Relaxed crystal structures

AgSbS (Pnma), relaxed in r2SCAN+rVV10:
{"group": "Pnma", "cell": {"a": 12.358, "b": 4.201, "c": 6.147}, "sites": [["Ag", "4c", 0.1783, 0.25, 0.0322], ["Sb", "4c", 0.0155, 0.25, 0.3434], ["S", "4c", 0.3328, 0.25, 0.3035]]}

FeS (P4/nmm), no spin, relaxed in r2SCAN+rVV10:
{"group": "P4/nmm", "origin": 1, "cell": {"a": 3.553, "c": 4.995}, "sites": [["Fe", "2a", 0, 0, 0], ["S", "2c", 0, 0.5, 0.2411]]}
